Relaxed surfaces of ZrNSAg (Pmmn)

Miller indices refer to the conventional cell with roughly a = 4.1 Å, b = 3.7 Å, c = 9.1 Å. A slab's termination, or an adsorbate's site, needn't be the most stable one. Unless it was free, the lattice is the bulk crystal's, which may come from another functional.

A (001) slab (4 Ag, 4 N, 4 S and 4 Zr atoms), relaxed in r2SCAN with the first 8 atoms held:
16
Lattice="3.6041 0 0 0 4.2141 0 0 0 32.6535" pbc="T T F"
N 0 0 11.991
Zr 0 2.107 12.529
S 1.802 2.107 14.521
Ag 1.802 0 15.844
Ag 0 2.107 16.809
S 0 0 18.132
Zr 1.802 0 20.125
N 1.802 2.107 20.662
Ag 0 2.107 7.899
S 0 0 8.815
Zr 1.802 0 10.811
N 1.802 2.107 11.346
N 0 0 21.307
Zr 0 2.107 21.842
S 1.802 2.107 23.838
Ag 1.802 0 24.754
